Relaxed structures from a DFT study of interstitial H near the interface of Al2O3 on As-terminated In0.5Ga0.5As(001)

They can include metastable forms and reference structures, such as a clean host or a free molecule. Learned potentials proposed many of the starting structures, and made any amorphous part.

A periodic cell (Al58As56Ga24H5In24O81, charge +1), relaxed in r2SCAN:
248
Lattice="11.849 0 0 0 11.7451 0 -0.5169 -0.4714 31.2563" pbc="T T T"
As 0.903 0.728 0.213
As 7.941 2.068 0.249
As 4.129 4.712 0.212
As 8.105 7.732 0.26
As 10.631 4.826 0.401
H 5.231 5.741 0.412
As 0.654 6.489 0.491
As 3.453 9.345 0.636
As 9.59 9.691 0.644
In 5.782 8.715 1.544
In 11.793 2.75 1.553
Ga 2.624 11.461 1.586
Ga 8.508 -0.002 1.737
In 5.712 2.94 1.672
Ga 2.606 5.71 1.901
Ga 8.991 5.932 1.857
In 11.681 8.594 1.88
As 4.077 1.307 2.986
As 10.072 1.381 3.102
As 7.374 4.413 3.114
As 4.169 7.189 3.179
As 7.24 10.166 3.204
As 1.397 4.11 3.298
As 1.38 10.124 3.298
As 10.124 7.272 3.517
Ga 8.68 2.826 4.559
In 11.568 11.61 4.648
In 5.61 11.65 4.594
Ga 2.842 2.725 4.657
In 5.699 5.716 4.684
Ga 2.79 8.631 4.668
In 11.698 5.628 4.782
Ga 8.636 8.741 4.753
As 7.254 1.373 6.026
As 1.432 1.264 6.106
As 4.123 10.137 6.136
As 4.148 4.205 6.158
As 10.015 4.193 6.183
As 1.432 7.184 6.167
As 7.281 7.217 6.157
As 10.016 10.183 6.192
Ga 8.548 11.63 7.502
In -0.093 2.78 7.579
In 5.744 2.782 7.638
Ga 2.782 5.704 7.591
Ga 8.664 5.745 7.595
In 11.625 8.644 7.603
In 5.714 8.689 7.638
Ga 2.791 11.597 7.61
As 9.845 1.48 8.907
As 4.151 1.3 9.104
As 1.417 4.279 9.09
As 7.283 4.325 9.093
As 4.131 7.163 9.062
As 10.033 7.187 9.085
As 1.455 10.071 9.051
As 7.315 10.182 9.086
H 10.362 0.405 9.865
Ga 2.816 2.823 10.518
Ga 2.793 8.582 10.548
Ga 8.688 8.697 10.532
In 5.745 -0.138 10.62
Ga 8.626 2.893 10.561
In 11.617 5.706 10.558
In 5.688 5.76 10.602
In 0.155 11.335 10.871
As 7.354 1.404 12.034
As 1.359 7.166 12.012
As 7.307 7.246 12.018
As 4.173 10.044 12
As 1.446 1.457 12.061
As 4.129 4.245 12.075
As 10.063 4.215 12.055
As 10.05 10.143 12.077
Ga 2.831 -0.154 13.352
Ga 8.651 5.721 13.418
Ga 8.76 0.012 13.518
Ga 2.668 5.671 13.495
In -0.203 2.812 13.646
In 5.798 2.85 13.584
In -0.191 8.624 13.554
In 5.75 8.649 13.618
As 4.157 1.254 14.822
As 1.418 10.258 14.823
As 4.002 7.118 14.934
As 9.957 7.131 14.901
As 7.415 10.283 14.9
As 7.318 4.433 15.069
As 10.118 1.347 15.18
As 1.383 4.259 15.153
Ga 8.776 8.789 16.332
Ga 2.849 8.865 16.274
In 5.638 -0.194 16.407
Ga 2.776 2.53 16.425
Ga 8.689 2.95 16.5
In 11.527 5.79 16.514
In -0.09 -0.233 16.641
In 5.507 5.73 16.589
As 0.759 7.982 17.51
As 6.581 7.978 17.514
As 4.558 3.528 17.75
H 8.431 0.346 17.758
As 2.125 0.58 17.786
As 7.318 1.378 17.795
As 10.639 9.465 17.939
As 4.659 9.599 17.863
As 9.983 4.514 18.255
H 1.089 7.698 18.962
Al 3.01 3.965 19.443
O 9.616 -0.232 19.742
O 1.406 4.678 19.75
O 6.873 5.911 19.823
Al -0.163 3.759 19.871
Al 6.917 7.861 19.913
O -0.001 1.974 19.961
Al 8.627 5.723 19.979
Al 1.575 1.071 20.081
Al 7.464 1.765 20.229
O 6.942 9.637 20.18
O 4.537 0.364 20.312
O 8.772 7.499 20.4
Al 10.407 1.063 20.504
O 9.139 2.35 20.524
Al 8.342 10.682 20.52
O 2.75 2.502 20.62
O 3.82 5.177 20.559
O 6.083 2.811 20.715
Al 5.644 10.843 20.652
Al 4.49 1.971 20.78
Al 5.472 5.765 20.879
O 7.142 0.18 20.976
Al 2.129 5.856 21.042
O 5.453 7.534 21.085
O 1.148 -0.105 21.282
O 2.635 7.533 21.408
O 11.146 3.882 21.594
O 8.737 4.973 21.606
O 0.384 6.406 21.597
Al 9.852 8.254 21.661
O -0.301 8.909 21.843
O 9.133 9.879 21.881
Al 9.337 3.339 22.021
Al 4.141 8.334 22.015
O 4.74 10.05 22.024
O 10.503 0.754 22.282
O 6.235 5.147 22.407
Al 1.083 7.867 22.392
Al 0.659 10.417 22.372
O 4.399 2.671 22.506
Al 6.17 3.348 22.467
O 1.984 4.78 22.504
O 7.789 2.563 22.636
Al 0.182 5.009 22.633
Al 2.712 3.227 22.787
Al 7.922 5.915 22.926
O 9.294 7.172 22.989
O 1.94 9.409 23.035
Al 9.739 10.856 23.223
Al 11.409 1.856 23.347
O 1.239 2.433 23.323
Al 4.795 10.986 23.589
O 5.891 0.758 23.741
O 10.096 3.013 23.68
O 4.106 7.727 23.718
O 11.416 10.741 23.82
O 8.475 0.033 24.01
Al 7.475 1.489 24.011
O 3.535 0.523 24.124
O 1.234 7.305 24.092
O 7.095 7.081 24.222
O 6.113 3.161 24.313
O 11.444 5.18 24.321
Al 4.638 1.946 24.441
O 8.309 4.866 24.387
O 6.139 10.021 24.377
O 9.065 9.45 24.532
O 3.225 3.309 24.629
Al 8.816 7.728 24.624
Al 2.585 8.575 24.565
Al 5.401 7.196 24.784
Al 9.955 4.309 24.907
O 3.771 9.974 24.855
O -0.045 1.408 25.029
Al 7.722 10.459 24.967
Al 6.681 4.63 25.116
Al 1.516 2.392 25.226
O 5.123 5.49 25.271
Al 0.822 6.085 25.326
Al -0.133 -0.286 25.405
Al 3.021 -0.294 25.677
O 7.9 1.669 25.806
Al 3.612 4.625 25.818
O 2.482 5.905 25.943
O 1.357 10.742 25.937
O 9.576 6.966 25.957
Al 5.325 9.855 25.997
O 0.977 3.692 26.249
O 2.456 1.305 26.29
O 4.944 1.968 26.265
O 5.335 8.096 26.319
O 2.239 8.439 26.323
O 10.312 0.029 26.485
O 9.859 3.461 26.451
Al 9.534 1.666 26.597
O 7.115 10.263 26.603
Al 6.56 2.324 26.769
O 6.818 4.089 26.761
O 0.303 6.701 26.916
O 4.415 11.113 26.886
Al 10.592 7.545 27.243
O 11.149 9.243 27.266
Al 1.141 9.553 27.342
Al 3.504 2.036 27.54
O 3.521 3.855 27.455
Al 2.155 6.983 27.477
Al 1.103 3.654 27.987
Al 10.626 10.816 27.994
Al 5.214 7.618 28.051
Al 9.694 3.705 28.302
O 3.841 6.526 28.252
Al 7.692 10.017 28.267
O 9.383 1.928 28.37
O 6.903 2.021 28.436
Al 6.757 4.841 28.355
O 6.594 6.577 28.427
O 8.402 8.462 28.378
O 0.468 11.124 28.374
O 1.854 2.13 28.625
O 11.353 4.104 28.69
O 1.691 5.287 28.707
O 1.775 8.441 28.664
O 9.053 11.109 28.733
Al 4.753 11.216 28.652
O 8.466 4.908 28.766
O 10.341 6.757 28.836
O 4.707 9.156 28.79
O 4.455 1.336 28.906
Al 3.62 4.89 28.978
O 6.548 11.172 29.021
Al 8.44 6.853 29.091
Al 8.007 0.804 29.208
O 5.426 4.095 29.229
O 2.977 11.036 29.193
Al 1.552 0.456 29.347
Al -0.078 5.738 29.333
Al 3.06 9.272 29.585
Al 5.67 2.351 29.703
H 9.501 9.42 30.472

A periodic cell (Al58As56Ga24H5In24O81, net moment 1 μB), relaxed in r2SCAN:
248
Lattice="11.849 0 0 0 11.7451 0 -0.5169 -0.4714 31.2563" pbc="T T T"
As 0.936 0.729 0.223
As 8.003 2.052 0.249
As 4.11 4.729 0.183
As 8.115 7.704 0.244
As 10.629 4.808 0.389
H 5.238 5.729 0.386
As 0.656 6.488 0.49
As 3.485 9.354 0.63
As 9.606 9.676 0.623
In 5.814 8.708 1.534
In 11.803 2.749 1.556
In 5.735 2.926 1.587
Ga 2.666 11.47 1.596
Ga 8.567 0 1.703
Ga 8.997 5.918 1.845
Ga 2.619 5.734 1.881
In 11.701 8.611 1.852
As 4.129 1.314 2.983
As 10.104 1.377 3.113
As 7.377 4.39 3.08
As 4.194 7.194 3.169
As 7.277 10.179 3.178
As 1.431 4.117 3.279
As 1.406 10.123 3.29
As 10.141 7.283 3.488
Ga 8.707 2.837 4.542
Ga 2.874 2.726 4.642
In 5.664 11.655 4.601
In 11.73 5.649 4.746
In 5.725 5.706 4.658
Ga 2.824 8.639 4.661
Ga 8.661 8.763 4.728
In 11.607 11.615 4.654
As 7.33 1.361 6.046
As 1.459 1.283 6.099
As 10.035 4.235 6.138
As 7.288 7.245 6.119
As 4.141 10.156 6.132
As 4.181 4.204 6.154
As 1.465 7.182 6.154
As 10.049 10.179 6.191
In -0.123 2.79 7.528
Ga 8.703 5.805 7.529
Ga 8.659 -0.081 7.557
In 5.777 2.752 7.613
Ga 2.806 5.701 7.586
In 5.73 8.701 7.621
In 11.679 8.658 7.598
Ga 2.778 11.584 7.61
As 10.114 1.319 9.014
As 7.317 4.361 9.022
As 4.151 1.31 9.095
As 1.421 4.264 9.06
As 4.138 7.178 9.06
As 10.05 7.209 9.075
As 1.416 10.125 9.094
As 7.35 10.184 9.074
Ga 8.993 3.098 10.222
Ga 2.788 2.806 10.523
In 11.64 5.712 10.522
Ga 2.745 8.588 10.532
Ga 8.706 8.712 10.544
In -0.174 -0.137 10.559
In 5.704 5.756 10.588
In 5.664 11.504 10.557
H 7.912 1.965 11.259
As 1.404 1.379 11.99
As 1.357 7.149 12.015
As 7.308 7.244 12.007
As 4.134 9.993 12.014
As 10.089 10.155 12.044
As 4.123 4.245 12.055
As 10.091 4.217 12.07
As 7.125 1.128 12.3
Ga 2.778 -0.176 13.314
Ga 8.635 5.726 13.405
Ga 2.667 5.66 13.491
In -0.188 8.64 13.514
Ga 8.831 -0.11 13.583
In -0.152 2.75 13.613
In 5.742 8.62 13.62
In 5.715 2.897 13.656
As 4.105 1.222 14.824
As 1.412 10.238 14.832
As 3.991 7.1 14.949
As 9.967 7.127 14.879
As 7.406 10.232 14.942
As 1.38 4.233 15.148
As 7.324 4.431 15.077
As 10.134 1.337 15.183
Ga 2.844 8.855 16.285
In 5.621 -0.205 16.404
Ga 2.751 2.498 16.44
Ga 8.769 8.738 16.352
Ga 8.708 2.943 16.499
In 11.522 5.773 16.493
In 5.498 5.712 16.599
In -0.093 11.49 16.648
As 0.75 7.961 17.513
As 6.564 7.955 17.535
H 8.42 0.332 17.746
As 2.118 0.552 17.811
As 7.314 1.372 17.779
As 4.547 3.501 17.755
As 10.631 9.44 17.948
As 4.656 9.591 17.88
As 9.984 4.522 18.264
H 1.074 7.661 18.962
Al 3.008 3.965 19.444
O 9.615 -0.225 19.74
O 1.407 4.681 19.75
O 6.88 5.905 19.835
Al -0.166 3.767 19.872
Al 6.919 7.858 19.924
O -0.002 1.98 19.963
Al 8.634 5.724 19.987
Al 1.571 1.074 20.092
Al 7.466 1.764 20.211
O 6.946 9.634 20.184
O 4.533 0.37 20.312
O 8.772 7.501 20.406
Al 10.405 1.069 20.504
O 9.136 2.353 20.525
Al 8.342 10.685 20.517
O 2.745 2.506 20.627
O 3.822 5.18 20.555
Al 5.639 10.842 20.637
O 6.093 2.813 20.71
Al 4.494 1.98 20.767
Al 5.474 5.763 20.883
O 7.139 0.182 20.963
Al 2.131 5.86 21.038
O 5.456 7.532 21.092
O 1.142 -0.096 21.296
O 2.637 7.537 21.4
O 11.148 3.882 21.597
O 8.742 4.974 21.614
O 0.387 6.408 21.593
Al 9.853 8.26 21.662
O -0.299 8.912 21.84
O 9.136 9.886 21.879
Al 9.337 3.339 22.026
Al 4.142 8.337 22.013
O 4.739 10.053 22.016
O 10.501 0.761 22.282
O 6.237 5.146 22.41
Al 1.085 7.871 22.384
Al 0.657 10.42 22.377
O 4.405 2.678 22.496
Al 6.175 3.346 22.465
O 1.99 4.787 22.501
O 7.793 2.565 22.643
Al 0.186 5.011 22.632
Al 2.717 3.23 22.779
Al 7.924 5.917 22.93
O 9.297 7.177 22.989
O 1.943 9.413 23.029
Al 9.736 10.864 23.225
Al 11.413 1.862 23.345
O 1.241 2.444 23.315
Al 4.796 10.991 23.583
O 5.89 0.761 23.74
O 10.099 3.017 23.683
O 4.106 7.728 23.713
O 11.413 10.741 23.821
O 8.473 0.042 24.011
Al 7.47 1.498 24.021
O 3.535 0.528 24.118
O 1.235 7.313 24.081
O 7.096 7.09 24.211
O 6.115 3.159 24.31
O 11.443 5.187 24.316
Al 4.64 1.949 24.445
O 8.308 4.869 24.391
O 6.14 10.026 24.369
O 9.062 9.458 24.525
O 3.23 3.312 24.622
Al 8.814 7.736 24.621
Al 2.587 8.579 24.563
Al 5.402 7.195 24.777
O 3.772 9.979 24.847
Al 9.958 4.313 24.911
O -0.03 1.405 25.018
Al 7.72 10.466 24.964
Al 6.681 4.622 25.12
Al 1.522 2.395 25.22
O 5.126 5.49 25.265
Al 0.82 6.097 25.316
Al -0.131 -0.284 25.405
Al 3.024 -0.289 25.674
O 7.892 1.668 25.817
Al 3.61 4.629 25.813
O 2.479 5.909 25.928
O 1.361 10.744 25.931
O 9.574 6.974 25.951
Al 5.326 9.857 25.991
O 0.976 3.694 26.238
O 2.462 1.31 26.286
O 4.945 1.976 26.266
O 5.336 8.099 26.306
O 2.242 8.442 26.319
O 10.314 0.039 26.479
O 9.859 3.462 26.452
Al 9.528 1.671 26.603
O 7.115 10.261 26.597
Al 6.556 2.322 26.792
O 6.819 4.085 26.762
O 0.299 6.719 26.894
O 4.421 11.12 26.875
Al 10.588 7.554 27.239
O 11.15 9.253 27.257
Al 1.144 9.558 27.341
O 3.51 3.862 27.449
Al 3.502 2.042 27.545
Al 2.147 6.982 27.474
Al 1.108 3.666 27.976
Al 5.214 7.622 28.039
Al 10.627 10.823 27.991
O 3.841 6.532 28.231
Al 9.697 3.706 28.314
Al 7.695 10.018 28.263
O 9.384 1.93 28.371
Al 6.76 4.848 28.353
O 6.597 6.584 28.406
O 8.413 8.463 28.362
O 0.469 11.134 28.367
O 6.901 2.027 28.458
O 1.855 2.138 28.617
Al 4.756 11.223 28.645
O 11.359 4.107 28.684
O 1.683 5.312 28.682
O 1.775 8.446 28.659
O 9.053 11.112 28.721
O 8.47 4.916 28.754
O 10.347 6.759 28.828
O 4.708 9.16 28.772
O 4.459 1.342 28.903
Al 3.624 4.903 28.974
O 6.548 11.17 29.013
Al 8.444 6.856 29.088
Al 8.01 0.805 29.221
O 5.42 4.107 29.212
O 2.977 11.038 29.174
Al 1.555 0.462 29.348
Al -0.08 5.739 29.344
Al 3.065 9.275 29.579
Al 5.66 2.369 29.729
H 9.528 9.401 30.453

A periodic cell (Al58As56Ga24H5In24O81, charge -1), relaxed in r2SCAN:
248
Lattice="11.849 0 0 0 11.7451 0 -0.5169 -0.4714 31.2563" pbc="T T T"
As 3.935 4.668 0.038
As 0.992 0.601 0.263
As 8.185 7.604 0.294
As 8.773 1.665 0.41
As 10.641 4.692 0.397
H 5.222 5.38 0.396
As 0.627 6.386 0.482
As 3.575 9.348 0.609
As 9.729 9.504 0.672
In 6.335 2.539 1.169
In 11.696 2.559 1.539
In 5.886 8.627 1.515
Ga 2.821 11.477 1.61
Ga 2.625 5.624 1.81
Ga 9.057 5.774 1.893
In -0.021 8.503 1.879
Ga 8.842 11.523 1.861
As 4.372 1.333 2.847
As 7.451 4.181 3.021
As 4.243 7.083 3.119
As 1.455 3.984 3.224
As 7.355 10.046 3.232
As 10.262 1.211 3.35
As 1.533 10.053 3.288
As 10.237 7.162 3.493
Ga 3.025 2.669 4.527
In 5.689 11.579 4.532
Ga 8.801 2.734 4.577
In 5.806 5.563 4.556
Ga 2.915 8.537 4.642
In -0.028 5.519 4.742
Ga 8.719 8.582 4.725
In -0.04 11.492 4.79
As 1.644 1.241 6.123
As 7.336 1.277 6.052
As 4.265 4.134 6.134
As 7.347 7.075 6.124
As 4.221 10.073 6.127
As 10.098 4.155 6.179
As 1.537 7.092 6.15
As 10.152 9.995 6.178
Ga 8.459 11.268 7.298
In 0.028 2.773 7.492
Ga 2.898 5.638 7.574
Ga 8.75 5.675 7.603
In -0.091 8.517 7.648
In 5.779 8.569 7.585
Ga 2.897 11.518 7.633
In 5.817 2.694 7.652
H 9.407 0.73 8.472
As 4.216 1.251 9.144
As 1.516 4.232 9.082
As 7.389 4.227 9.107
As 4.199 7.116 9.08
As 10.102 7.116 9.119
As 1.493 10.058 9.088
As 7.357 10.063 9.107
As 10.401 1.549 9.323
Ga 2.845 8.572 10.546
Ga 2.851 2.763 10.554
Ga 8.771 2.884 10.633
In -0.139 5.644 10.559
In 5.767 5.683 10.584
Ga 8.773 8.632 10.568
In -0.048 11.494 10.633
In 5.828 11.576 10.62
As 1.46 1.358 12.04
As 7.437 1.372 12.042
As 1.426 7.135 12.015
As 7.351 7.194 12.026
As 4.242 10.019 12.007
As 4.178 4.21 12.083
As 10.149 4.23 12.135
As 10.113 10.125 12.064
Ga 2.862 -0.186 13.333
Ga 8.819 -0.037 13.514
Ga 2.721 5.643 13.502
Ga 8.701 5.72 13.456
In -0.138 8.616 13.513
In 5.846 2.811 13.573
In 5.801 8.615 13.617
In -0.118 2.753 13.65
As 4.183 1.234 14.816
As 1.455 10.234 14.819
As 4.04 7.101 14.944
As 10.008 7.15 14.91
As 7.456 10.261 14.909
As 7.346 4.411 15.073
As 10.151 1.331 15.19
As 1.423 4.237 15.17
Ga 2.876 8.85 16.271
In 5.666 -0.21 16.388
Ga 2.811 2.506 16.432
Ga 8.819 8.785 16.352
Ga 8.714 2.94 16.503
In 11.552 5.779 16.513
In -0.059 -0.249 16.63
In 5.542 5.717 16.595
As 0.787 7.97 17.522
As 6.602 7.981 17.517
H 8.426 0.353 17.784
As 2.133 0.57 17.801
As 7.315 1.385 17.792
As 4.56 3.537 17.777
As 4.673 9.601 17.858
As 10.677 9.464 17.962
As 9.955 4.555 18.261
H 1.124 7.688 18.972
Al 2.977 4.002 19.43
O 9.594 -0.204 19.745
O 1.372 4.716 19.734
O 6.847 5.946 19.836
O -0.04 2.011 19.941
Al -0.198 3.797 19.865
Al 6.89 7.899 19.918
Al 8.6 5.764 19.999
Al 1.536 1.106 20.072
Al 7.425 1.798 20.223
O 6.914 9.676 20.185
O 4.516 0.41 20.316
O 8.739 7.543 20.41
Al 10.371 1.104 20.504
O 9.094 2.387 20.53
O 3.781 5.228 20.539
Al 8.312 10.724 20.524
O 2.71 2.535 20.576
O 6.059 2.847 20.715
Al 5.616 10.885 20.659
Al 4.452 2.024 20.763
Al 5.434 5.807 20.877
O 7.114 0.218 20.98
Al 2.091 5.907 21.018
O 5.415 7.577 21.077
O 1.087 -0.055 21.283
O 2.597 7.587 21.383
O 11.108 3.917 21.585
O 8.701 5.018 21.629
O 0.343 6.455 21.559
Al 9.804 8.307 21.677
O -0.35 8.957 21.829
O 9.087 9.934 21.899
Al 9.285 3.374 22.03
Al 4.104 8.379 22.009
O 4.702 10.096 22.023
O 10.458 0.81 22.281
O 6.186 5.188 22.402
Al 1.042 7.921 22.359
Al 0.591 10.469 22.376
O 4.35 2.744 22.478
Al 6.125 3.389 22.468
O 1.945 4.848 22.488
Al 0.134 5.066 22.609
O 7.744 2.609 22.663
Al 2.685 3.307 22.81
Al 7.866 5.958 22.95
O 9.244 7.229 23.001
O 1.887 9.464 23.015
Al 11.372 1.919 23.329
O 1.197 2.518 23.3
Al 9.662 10.918 23.254
Al 4.741 11.046 23.59
O 10.052 3.063 23.677
O 4.057 7.765 23.705
O 5.828 0.819 23.752
O 11.347 10.781 23.824
O 1.188 7.352 24.046
O 8.422 0.131 24.051
O 3.482 0.589 24.12
Al 7.388 1.576 24.076
O 7.035 7.156 24.181
O 6.067 3.196 24.31
O 11.369 5.248 24.283
O 8.245 4.912 24.415
O 6.087 10.1 24.381
Al 4.591 2.002 24.489
O 8.985 9.534 24.529
O 3.192 3.378 24.626
Al 8.732 7.81 24.619
Al 2.529 8.623 24.551
Al 5.351 7.223 24.772
O 3.709 10.029 24.835
Al 9.908 4.349 24.908
O -0.064 1.448 24.986
Al 7.655 10.55 25
Al 1.454 2.458 25.204
Al 6.64 4.616 25.178
O 5.1 5.519 25.296
Al 0.768 6.133 25.279
Al -0.192 -0.224 25.403
Al 2.96 -0.233 25.667
Al 3.553 4.693 25.832
O 7.755 1.678 25.911
O 2.431 5.981 25.886
O 1.3 10.813 25.931
O 9.458 7.059 25.969
Al 5.261 9.904 25.995
O 0.89 3.782 26.183
O 2.397 1.379 26.258
O 4.882 2.078 26.31
O 5.283 8.144 26.282
O 2.167 8.512 26.301
O 9.783 3.492 26.441
O 10.252 0.113 26.467
Al 9.416 1.711 26.633
O 7.036 10.301 26.62
O 6.789 4.089 26.817
O 0.224 6.796 26.818
O 4.363 11.192 26.852
Al 6.469 2.338 26.98
Al 10.535 7.611 27.214
O 11.079 9.315 27.235
Al 1.075 9.629 27.34
Al 2.064 7.051 27.447
Al 3.378 2.121 27.544
O 3.334 3.937 27.46
Al 1.056 3.758 27.932
Al 5.162 7.677 28.017
Al 10.544 10.877 27.978
O 3.763 6.623 28.173
Al 9.628 3.759 28.324
Al 7.603 10.088 28.296
O 9.266 2.001 28.377
Al 6.694 4.905 28.383
O 6.541 6.643 28.404
O 8.311 8.536 28.44
O 0.384 11.195 28.356
O 1.724 2.186 28.584
O 11.296 4.174 28.646
O 1.57 5.448 28.615
O 1.704 8.511 28.647
Al 4.675 11.309 28.63
O 6.775 2.135 28.697
O 4.66 9.225 28.724
O 8.972 11.172 28.68
O 8.413 4.979 28.771
O 10.299 6.828 28.809
O 4.329 1.407 28.862
Al 3.518 5.041 28.993
O 6.46 11.262 29.031
O 5.275 4.241 29.141
Al 8.39 6.91 29.098
O 2.903 11.073 29.144
Al 1.481 0.505 29.348
Al 7.943 0.852 29.322
Al -0.147 5.795 29.34
Al 3.024 9.314 29.556
Al 5.342 2.539 29.827
H 9.543 9.364 30.499

A periodic cell (Al58As56Ga24H5In24O81, charge +1), relaxed in HSE06:
248
Lattice="11.849 0 0 0 11.7451 0 -0.5169 -0.4714 31.2563" pbc="T T T"
As 0.904 0.728 0.209
As 7.954 2.075 0.242
As 4.15 4.721 0.205
As 8.112 7.74 0.267
As 10.647 4.829 0.388
H 5.248 5.754 0.404
As 0.655 6.492 0.482
As 3.45 9.332 0.636
As 9.591 9.686 0.646
In 11.804 2.755 1.543
In 5.787 8.724 1.535
Ga 2.635 11.466 1.575
Ga 8.515 0.002 1.729
In 5.716 2.942 1.659
Ga 9.001 5.928 1.848
Ga 2.615 5.719 1.885
In 11.687 8.596 1.868
As 4.089 1.311 2.978
As 10.084 1.386 3.091
As 7.377 4.41 3.1
As 4.182 7.196 3.167
As 7.242 10.172 3.192
As 1.4 4.12 3.284
As 1.383 10.127 3.283
As 10.136 7.274 3.504
Ga 8.688 2.828 4.55
Ga 2.845 2.73 4.647
In 11.576 11.612 4.635
In 5.617 11.654 4.587
In 5.708 5.72 4.669
Ga 2.795 8.635 4.657
Ga 8.643 8.745 4.741
In 11.706 5.634 4.772
As 7.256 1.377 6.018
As 1.43 1.269 6.097
As 4.158 4.212 6.145
As 7.283 7.22 6.145
As 4.131 10.142 6.127
As 10.026 4.199 6.172
As 1.433 7.189 6.16
As 10.027 10.187 6.18
Ga 8.553 -0.112 7.494
In -0.09 2.785 7.57
In 5.749 2.789 7.627
Ga 2.788 5.708 7.584
Ga 8.671 5.751 7.587
In 5.719 8.693 7.627
In 11.63 8.65 7.595
Ga 2.797 11.604 7.603
As 9.852 1.486 8.9
As 1.46 10.074 9.045
As 4.162 1.307 9.096
As 1.417 4.281 9.082
As 7.284 4.33 9.084
As 4.142 7.167 9.055
As 10.045 7.193 9.079
As 7.317 10.184 9.077
H 10.369 0.412 9.856
Ga 2.824 2.829 10.514
Ga 2.801 8.587 10.543
Ga 8.695 8.702 10.527
In 5.754 -0.134 10.609
Ga 8.629 2.897 10.555
In 11.626 5.712 10.552
In 5.695 5.765 10.595
In 0.174 11.332 10.876
As 7.354 1.407 12.03
As 10.072 4.222 12.047
As 1.362 7.172 12.009
As 7.308 7.251 12.013
As 4.186 10.052 11.994
As 1.451 1.464 12.061
As 4.14 4.252 12.072
As 10.061 10.149 12.073
Ga 2.844 -0.145 13.35
Ga 8.654 5.724 13.412
Ga 8.766 0.017 13.516
Ga 2.675 5.679 13.495
In -0.186 8.628 13.55
In -0.2 2.82 13.64
In 5.802 2.854 13.58
In 5.755 8.655 13.612
As 4.166 1.265 14.827
As 1.425 10.261 14.815
As 4.013 7.13 14.934
As 9.966 7.135 14.896
As 7.411 10.286 14.898
As 1.38 4.268 15.149
As 7.317 4.437 15.067
As 10.125 1.356 15.175
Ga 8.78 8.793 16.322
Ga 2.854 8.876 16.276
In 5.644 -0.184 16.405
Ga 2.775 2.542 16.426
Ga 8.697 2.96 16.502
In 11.529 5.799 16.512
In -0.076 -0.221 16.622
In 5.508 5.735 16.584
As 0.748 7.999 17.493
As 6.578 7.984 17.51
As 4.571 3.53 17.747
H 8.445 0.352 17.753
As 2.138 0.575 17.779
As 7.328 1.379 17.791
As 10.646 9.485 17.914
As 4.677 9.605 17.858
As 9.997 4.514 18.256
H 1.075 7.715 18.944
Al 3.021 3.954 19.451
O 9.611 -0.23 19.745
O 1.419 4.665 19.758
O 6.882 5.913 19.828
Al -0.152 3.749 19.877
Al 6.92 7.856 19.913
O 0.003 1.964 19.961
Al 8.635 5.724 19.984
Al 1.575 1.054 20.079
Al 7.47 1.754 20.229
O 6.947 9.63 20.187
O 4.538 0.35 20.317
O 8.779 7.497 20.399
Al 10.409 1.058 20.508
O 9.143 2.346 20.526
Al 8.343 10.68 20.52
O 2.761 2.489 20.627
O 3.831 5.169 20.564
O 6.087 2.794 20.718
Al 5.646 10.832 20.652
Al 4.498 1.953 20.786
Al 5.481 5.76 20.881
O 7.14 0.172 20.97
Al 2.141 5.843 21.05
O 5.457 7.526 21.088
O 1.133 -0.123 21.274
O 2.642 7.523 21.41
O 11.157 3.871 21.598
O 8.748 4.966 21.606
O 0.402 6.387 21.603
Al 9.843 8.253 21.667
O -0.305 8.887 21.848
O 9.14 9.882 21.879
Al 9.344 3.332 22.021
Al 4.146 8.326 22.017
O 4.744 10.042 22.027
O 10.507 0.752 22.284
O 6.246 5.134 22.405
Al 1.088 7.854 22.39
Al 0.648 10.402 22.367
O 4.409 2.658 22.508
Al 6.178 3.335 22.468
O 2 4.768 22.507
O 7.796 2.554 22.638
Al 0.2 4.991 22.639
Al 2.724 3.214 22.782
Al 7.928 5.898 22.927
O 9.271 7.173 22.988
O 1.933 9.399 23.029
Al 9.735 10.851 23.23
Al 11.42 1.853 23.338
O 1.248 2.432 23.316
Al 4.797 10.979 23.592
O 10.107 3.007 23.676
O 4.107 7.725 23.72
O 5.897 0.751 23.751
O 11.411 10.732 23.819
O 8.473 0.026 24.018
Al 7.477 1.487 24.015
O 3.545 0.515 24.126
O 1.24 7.298 24.088
O 7.088 7.046 24.243
O 6.123 3.155 24.314
O -0.395 5.172 24.325
Al 4.645 1.938 24.445
O 8.32 4.855 24.386
O 6.132 10.012 24.38
O 9.046 9.442 24.522
O 3.231 3.298 24.625
Al 8.804 7.72 24.625
Al 2.582 8.57 24.559
Al 5.391 7.183 24.789
Al 9.965 4.295 24.903
O 3.767 9.968 24.854
O -0.023 1.398 25.01
Al 7.712 10.454 24.964
Al 6.681 4.638 25.104
Al 1.53 2.383 25.218
O 5.111 5.478 25.265
Al 0.822 6.092 25.327
Al -0.125 -0.287 25.399
Al 3.026 -0.3 25.676
O 7.903 1.669 25.807
Al 3.601 4.613 25.816
O 2.478 5.899 25.946
O 1.36 10.739 25.936
O 9.582 6.982 25.955
Al 5.321 9.843 25.998
O 0.994 3.676 26.246
O 2.466 1.298 26.286
O 4.948 1.971 26.264
O 5.329 8.086 26.321
O 2.228 8.432 26.313
O 9.865 3.453 26.449
O 10.331 0.044 26.486
Al 9.53 1.666 26.603
O 7.112 10.249 26.599
Al 6.562 2.337 26.758
O 6.819 4.099 26.751
O 0.304 6.701 26.92
O 4.418 11.105 26.882
Al 10.593 7.549 27.243
O 11.15 9.246 27.267
Al 1.141 9.549 27.338
Al 3.507 2.031 27.537
O 3.519 3.85 27.454
Al 2.157 6.984 27.472
Al 1.114 3.648 27.981
Al 10.635 10.821 27.989
Al 5.212 7.613 28.053
Al 9.696 3.706 28.302
Al 6.76 4.842 28.35
O 3.839 6.523 28.252
Al 7.696 10.016 28.26
O 9.381 1.931 28.371
O 6.906 2.022 28.422
O 6.593 6.576 28.434
O 8.402 8.463 28.387
O 0.476 11.116 28.375
O 1.863 2.123 28.621
Al 4.759 11.215 28.644
O 11.359 4.099 28.677
O 1.693 5.278 28.708
O 1.787 8.444 28.653
O 9.056 11.112 28.716
O 8.467 4.909 28.759
O 10.341 6.753 28.83
O 4.714 9.152 28.788
O 4.461 1.333 28.899
Al 3.618 4.886 28.972
O 6.554 11.173 29.013
Al 8.441 6.854 29.093
Al 8.005 0.803 29.197
O 5.43 4.092 29.221
O 2.99 11.035 29.197
Al 1.561 0.45 29.345
Al -0.078 5.731 29.322
Al 3.068 9.272 29.581
Al 5.676 2.349 29.688
H 9.487 9.423 30.473
